Relaxed crystal structures

KNaCd3O4 (Cm), relaxed in r2SCAN:
{"group": "Cm", "cell": {"a": 12.475, "b": 3.631, "c": 9.005, "beta": 132.5}, "sites": [["K", "2a", 0, 0, 0], ["Na", "2a", 0.1893, 0, 0.8307], ["Cd", "2a", 0.3969, 0, 0.5885], ["Cd", "2a", 0.6368, 0, 0.4557], ["Cd", "2a", 0.8216, 0, 0.1852], ["O", "2a", 0.239, 0, 0.6356], ["O", "2a", 0.4165, 0, 0.1682], ["O", "2a", 0.6051, 0, 0.8811], ["O", "2a", 0.7947, 0, 0.3985]]}

RbNaCdO2 (Pnma), relaxed in r2SCAN:
{"group": "Pnma", "cell": {"a": 9.304, "b": 3.777, "c": 9.683}, "sites": [["Rb", "4c", 0.2633, 0.25, 0.3369], ["Na", "4c", 0.1019, 0.25, 0.0658], ["Cd", "4c", 0.0394, 0.25, 0.6248], ["O", "4c", 0.998, 0.25, 0.8405], ["O", "4c", 0.3596, 0.25, 0.0378]]}

RbNaCdO2 (Pnma), relaxed in HSE06:
{"group": "Pnma", "cell": {"a": 9.375, "b": 3.785, "c": 9.698}, "sites": [["Rb", "4c", 0.2654, 0.25, 0.3381], ["Na", "4c", 0.1008, 0.25, 0.0672], ["Cd", "4c", 0.0388, 0.25, 0.6242], ["O", "4c", 0.9997, 0.25, 0.8395], ["O", "4c", 0.3611, 0.25, 0.0385]]}

CsNaCdO2 (Pnma), relaxed in r2SCAN:
{"group": "Pnma", "cell": {"a": 9.812, "b": 3.854, "c": 9.715}, "sites": [["Cs", "4c", 0.2617, 0.25, 0.3383], ["Na", "4c", 0.0938, 0.25, 0.0669], ["Cd", "4c", 0.034, 0.25, 0.6255], ["O", "4c", 0.993, 0.25, 0.842], ["O", "4c", 0.3703, 0.25, 0.0429]]}

CsNaCdO2 (C2/m), relaxed in r2SCAN:
{"group": "C2/m", "cell": {"a": 12.205, "b": 3.909, "c": 8.32, "beta": 100.92}, "sites": [["Cs", "4i", 0.3433, 0, 0.3571], ["Na", "4i", 0.6828, 0, 0.0517], ["Cd", "4i", 0.0477, 0, 0.183], ["O", "4i", 0.6122, 0, 0.2903], ["O", "4i", 0.126, 0, 0.9387]]}

CsNaCdO2 (C2/m), relaxed in r2SCAN:
{"group": "C2/m", "cell": {"a": 12.602, "b": 3.866, "c": 8.637, "beta": 106.07}, "sites": [["Cs", "4i", 0.3319, 0, 0.3706], ["Cd", "4i", 0.6656, 0, 0.0497], ["Na", "4i", 0.0382, 0, 0.2072], ["O", "4i", 0.6339, 0, 0.2811], ["O", "4i", 0.1447, 0, 0.9163]]}

CsKCdO2 (Pnma), relaxed in r2SCAN:
{"group": "Pnma", "cell": {"a": 10.036, "b": 3.916, "c": 10.474}, "sites": [["Cs", "4c", 0.2598, 0.25, 0.3312], ["K", "4c", 0.1055, 0.25, 0.0664], ["Cd", "4c", 0.0376, 0.25, 0.6157], ["O", "4c", 0.0114, 0.25, 0.8187], ["O", "4c", 0.3737, 0.25, 0.0356]]}

CsKCdO2 (P21/c), relaxed in r2SCAN:
{"group": "P2_1/n", "cell": {"a": 6.35, "b": 6.248, "c": 10.712, "beta": 89.53}, "sites": [["Cs", "4e", 0.9103, 0.6152, 0.3226], ["K", "4e", 0.1106, 0.1186, 0.3574], ["Cd", "4e", 0.0367, 0.2466, 0.0096], ["O", "4e", 0.1345, 0.9734, 0.1244], ["O", "4e", 0.7846, 0.4908, 0.0733]]}

CsKCdO2 (C2/c), relaxed in r2SCAN:
{"group": "C2/c", "cell": {"a": 6.577, "b": 11.72, "c": 6.116, "beta": 110.02}, "sites": [["Cs", "4e", 0, 0.5942, 0.25], ["K", "4e", 0, 0.2559, 0.25], ["Cd", "4e", 0, 0.9723, 0.25], ["O", "8f", 0.8066, 0.09, 0.9492]]}

CsNaCdO2 (C2/c), relaxed in r2SCAN:
{"group": "C2/c", "cell": {"a": 7.104, "b": 10.436, "c": 6.15, "beta": 123.9}, "sites": [["Cs", "4e", 0, 0.6319, 0.25], ["Na", "4e", 0, 0.2691, 0.25], ["Cd", "4e", 0, 0.9915, 0.25], ["O", "8f", 0.8281, 0.119, 0.8956]]}

CsNaCdO2 (P21/c), relaxed in r2SCAN:
{"group": "P2_1/n", "cell": {"a": 6.176, "b": 6.145, "c": 10.147, "beta": 90.04}, "sites": [["Cs", "4e", 0.931, 0.589, 0.3173], ["Na", "4e", 0.0825, 0.0797, 0.3633], ["Cd", "4e", 0.0266, 0.2466, 0.0126], ["O", "4e", 0.0988, 0.9753, 0.147], ["O", "4e", 0.7591, 0.4921, 0.0541]]}
